Relaxed structures from a DFT study of the aqueous cleavage of the Si-O bond of Si(OH)2F-OSiH3 (a cluster model of SiO2) by acid hydrolysis with H3O⁺; 2 further explicit waters

They can include metastable forms and fragments. Learned potentials proposed many of the starting structures.

The reactants' complex (1 F, 12 H, 6 O and 2 Si atoms, charge +1, singlet), relaxed in B3LYP-D4 in a continuum of water:
21
pbc="F F F"
O -0.228 2.034 -1.074
Si -1.447 1.398 -0.177
O -1.214 1.497 1.414
F -2.77 2.257 -0.462
O -1.648 -0.086 -0.742
Si -1.748 -1.729 -0.587
O 1.671 0.354 -1.854
O 2.061 -1.042 0.094
O 0.723 -0.162 2.275
H 0.091 2.933 -0.893
H -0.501 0.929 1.811
H -0.757 -2.34 -1.499
H -1.458 -2.108 0.815
H -3.117 -2.149 -0.961
H 2.493 0.825 -2.078
H 1.849 -0.299 -0.94
H 0.985 1.045 -1.616
H 1.783 -1.957 -0.077
H 1.551 -0.733 0.893
H 0.331 -0.909 2.758
H 1.35 0.241 2.899

The products' complex (1 F, 12 H, 6 O and 2 Si atoms, charge +1, singlet), relaxed in B3LYP-D4 in a continuum of water:
21
pbc="F F F"
O 0.184 -0.884 1.57
Si -1.387 -0.567 1.708
O -2.302 -1.84 1.307
F -1.799 -0.286 3.233
O 0.657 0.201 -2.378
Si 0.295 -1.435 -2.249
O 0.273 1.912 -0.49
O -1.701 0.795 0.848
O 1.982 1.174 1.312
H 0.862 -0.166 1.535
H -2.23 -2.225 0.419
H 0.103 -2 -3.604
H -0.956 -1.482 -1.467
H 1.383 -2.15 -1.546
H 0.433 1.275 -1.272
H -0.559 1.582 -0.03
H 1.021 1.735 0.176
H -2.591 1.183 0.824
H 1.353 0.484 -2.995
H 2.878 0.935 1.02
H 2.1 1.759 2.079

An intermediate (1 F, 12 H, 6 O and 2 Si atoms, charge +1, singlet), relaxed in B3LYP-D4 in a continuum of water:
21
pbc="F F F"
O -0.96 0.846 2.172
Si -0.404 -0.529 1.456
O -1.368 -1.745 0.906
F 0.041 -1.291 2.881
O -0.708 0.348 -0.145
Si -1.029 2.01 -0.376
O 2.205 0.31 -1.116
O -0.696 -1.089 -2.221
O 1.257 -0.569 0.953
H -0.897 0.901 3.137
H -1.419 -2.523 1.481
H -2.369 2.341 0.141
H -0.984 2.159 -1.846
H 0.037 2.798 0.267
H 3.132 0.038 -1.235
H -0.335 -0.634 -2.999
H 1.722 -0.051 -1.879
H -0.69 -0.247 -1.003
H -0.144 -1.88 -2.107
H 1.694 -0.186 0.013
H 1.915 -1.007 1.52

An intermediate (1 F, 12 H, 6 O and 2 Si atoms, charge +1, singlet), relaxed in B3LYP-D4 in a continuum of water:
21
pbc="F F F"
O 1.982 -0.721 1.5
Si 0.426 -1.136 1.127
O -0.86 -0.664 2.051
F 0.525 -2.696 1.747
O 0.366 0.626 0.385
Si 1.702 1.589 -0.063
O -1.967 1.417 -0.586
O -1.291 -0.526 -2.168
O 0.097 -1.683 -0.437
H 2.539 -1.421 1.87
H -1.227 -1.358 2.618
H 2.36 2.126 1.142
H 2.616 0.789 -0.897
H 1.089 2.68 -0.851
H -2.77 1.276 -0.055
H -2.015 2.331 -0.914
H -0.539 0.97 0.121
H -1.648 0.287 -1.676
H -0.744 -0.214 -2.912
H 0.028 -2.647 -0.524
H -0.67 -1.025 -1.477

An intermediate (1 F, 12 H, 6 O and 2 Si atoms, charge +1, singlet), relaxed in B3LYP-D4 in a continuum of water:
21
pbc="F F F"
O -1.435 2.05 1.528
Si -0.307 0.945 1.05
O 0.973 1.448 0.072
F 0.614 1.056 2.46
O -0.56 -0.672 1.149
Si -0.053 -1.927 2.094
O -0.567 -0.975 -2.377
O -1.36 0.857 -0.563
O 1.561 0.456 -2.175
H -1.259 2.457 2.389
H 1.78 1.677 0.561
H 1.426 -2.026 2.075
H -0.642 -3.162 1.527
H -0.52 -1.75 3.49
H 0.787 -0.188 -2.356
H -0.513 -1.895 -2.065
H -1.027 -1.008 -3.233
H -1.144 0.149 -1.23
H -1.498 1.686 -1.051
H 1.36 0.888 -1.246
H 2.382 -0.066 -2.102
